Relaxed structures: P3121 Te(10-10) on Fm-3m SrO(100)

3 cells of Te(10-10) on 6 of SrO(100), with [1-21-3] along [011]; the film is strained by +3.4% and −3.5% in the plane and −0.2% along its normal. The learned potential PET-MAD placed the film on the substrate, for up to three pairs of terminations. DFT then relaxed up to 6 Å on each side of the interface, with the rest of the substrate held and the rest of the film rigid, and the same atoms of each slab alone.

The interface (O42Sr42Te54), relaxed in r2SCAN+rVV10:
138
Lattice="7.2816 0 0 0 10.9224 0 0 0 53.76" pbc="T T F"
Sr 0 0 6.954
Sr 3.64 0 6.954
O 1.819 1.816 7.025
O 5.46 1.816 7.025
Sr 0 3.641 6.954
Sr 3.64 3.641 6.954
O 1.819 5.457 7.025
O 5.46 5.457 7.025
Sr 0 7.282 6.954
Sr 3.64 7.282 6.954
O 1.819 9.098 7.025
O 5.46 9.098 7.025
O 3.639 0.001 9.505
O 7.28 0.001 9.505
Sr 1.821 1.822 9.504
Sr 5.462 1.822 9.504
O 3.639 3.642 9.505
O 7.28 3.642 9.505
Sr 1.821 5.463 9.504
Sr 5.462 5.463 9.504
O 3.639 7.283 9.505
O 7.28 7.283 9.505
Sr 1.821 9.104 9.504
Sr 5.462 9.104 9.504
Sr 0 0 12.085
Sr 3.641 0 12.085
O 1.82 1.82 12.085
O 5.461 1.82 12.085
Sr 0 3.641 12.085
Sr 3.641 3.641 12.085
O 1.82 5.461 12.085
O 5.461 5.461 12.085
Sr 0 7.282 12.085
Sr 3.641 7.282 12.085
O 1.82 9.102 12.085
O 5.461 9.102 12.085
O 0 0 14.66
O 3.641 0 14.66
Sr 1.82 1.82 14.66
Sr 5.461 1.82 14.66
O 0 3.641 14.66
O 3.641 3.641 14.66
Sr 1.82 5.461 14.66
Sr 5.461 5.461 14.66
O 0 7.282 14.66
O 3.641 7.282 14.66
Sr 1.82 9.102 14.66
Sr 5.461 9.102 14.66
Sr 0 0 17.234
Sr 3.641 0 17.234
O 1.82 1.82 17.234
O 5.461 1.82 17.234
Sr 0 3.641 17.234
Sr 3.641 3.641 17.234
O 1.82 5.461 17.234
O 5.461 5.461 17.234
Sr 0 7.282 17.234
Sr 3.641 7.282 17.234
O 1.82 9.102 17.234
O 5.461 9.102 17.234
Sr 1.822 1.802 19.799
Sr 5.46 1.792 19.79
O 0.011 3.639 19.839
O 3.619 3.64 19.846
Sr 1.808 5.449 19.819
Sr 5.459 5.448 19.818
O 3.615 7.248 19.827
Sr 1.819 9.086 19.807
Sr 5.454 9.092 19.791
O 3.648 10.91 19.819
O 7.27 10.908 19.796
O 0.011 7.253 19.855
O 1.821 1.797 22.229
O 5.425 5.437 22.246
O 5.466 9.092 22.231
O 5.455 1.801 22.254
O 1.825 9.075 22.25
Sr 0.026 10.873 22.343
Sr 3.701 3.524 22.39
Sr 7.229 3.548 22.39
Sr 3.667 7.298 22.377
Sr 7.207 7.326 22.442
Sr 3.63 10.904 22.407
O 1.73 5.489 22.506
Te 1.929 5.119 24.698
Te 6.731 1.421 25.321
Te 4.291 8.78 25.366
Te 6.419 4.862 26.057
Te 4.021 1.278 26.231
Te 1.6 8.485 26.239
Te 3.485 3.961 27.101
Te 5.91 7.419 27.204
Te 1.07 0.22 27.285
Te 0.677 3.172 29.013
Te 3.073 6.799 29.004
Te 5.506 10.457 29.038
Te 5.257 2.897 30.044
Te 0.403 6.538 30.044
Te 2.83 10.178 30.044
Te 2.186 1.869 31.012
Te 4.613 5.51 31.012
Te 7.04 9.15 31.012
Te 6.669 1.309 32.844
Te 1.815 4.95 32.844
Te 4.242 8.591 32.844
Te 4.044 1.076 33.903
Te 6.471 4.717 33.903
Te 1.616 8.358 33.903
Te 0.973 0.048 34.871
Te 3.4 3.689 34.871
Te 5.827 7.33 34.871
Te 0.601 3.129 36.703
Te 3.029 6.77 36.703
Te 5.456 10.411 36.703
Te 5.257 2.897 37.762
Te 0.403 6.538 37.762
Te 2.83 10.178 37.762
Te 2.186 1.869 38.73
Te 4.613 5.51 38.73
Te 7.04 9.15 38.73
Te 6.669 1.309 40.562
Te 1.815 4.95 40.562
Te 4.242 8.591 40.562
Te 4.044 1.076 41.621
Te 6.471 4.717 41.621
Te 1.616 8.358 41.621
Te 0.879 0.008 42.597
Te 3.306 3.649 42.597
Te 5.733 7.29 42.597
Te 0.291 2.973 44.528
Te 2.719 6.614 44.528
Te 5.146 10.255 44.528
Te 4.931 2.719 45.619
Te 0.077 6.36 45.619
Te 2.504 10.001 45.619
Te 1.754 1.606 46.529
Te 4.181 5.247 46.529
Te 6.609 8.887 46.529

The strained slab of P3121 Te(10-10) alone (Te54), relaxed in r2SCAN+rVV10:
54
Lattice="7.2816 0 0 0 10.9224 0 0 0 34.56" pbc="T T F"
Te 6.646 1.18 6.69
Te 1.79 4.821 6.69
Te 4.218 8.462 6.69
Te 3.984 0.916 7.628
Te 6.41 4.556 7.627
Te 1.557 8.198 7.628
Te 3.362 3.565 8.629
Te 5.79 7.206 8.629
Te 0.935 10.847 8.629
Te 0.444 2.935 10.498
Te 2.871 6.576 10.498
Te 5.298 10.217 10.498
Te 5.034 2.663 11.514
Te 0.18 6.304 11.514
Te 2.607 9.945 11.514
Te 1.963 1.635 12.482
Te 4.39 5.276 12.482
Te 6.818 8.917 12.482
Te 6.446 1.075 14.314
Te 1.592 4.716 14.314
Te 4.019 8.357 14.314
Te 3.821 0.843 15.373
Te 6.248 4.484 15.373
Te 1.393 8.124 15.373
Te 3.177 3.456 16.341
Te 5.604 7.096 16.341
Te 0.75 10.737 16.341
Te 0.378 2.896 18.173
Te 2.806 6.537 18.173
Te 5.233 10.177 18.173
Te 5.034 2.663 19.232
Te 0.18 6.304 19.232
Te 2.607 9.945 19.232
Te 1.963 1.635 20.2
Te 4.39 5.276 20.2
Te 6.818 8.917 20.2
Te 6.446 1.075 22.032
Te 1.592 4.716 22.032
Te 4.019 8.357 22.032
Te 3.821 0.843 23.091
Te 6.248 4.484 23.091
Te 1.393 8.124 23.091
Te 3.083 3.415 24.067
Te 5.51 7.056 24.067
Te 0.656 10.697 24.067
Te 0.069 2.74 25.998
Te 2.496 6.381 25.998
Te 4.923 10.021 25.998
Te 4.708 2.486 27.089
Te 7.135 6.126 27.089
Te 2.281 9.767 27.089
Te 1.531 1.372 27.999
Te 3.959 5.013 27.999
Te 6.386 8.654 27.999
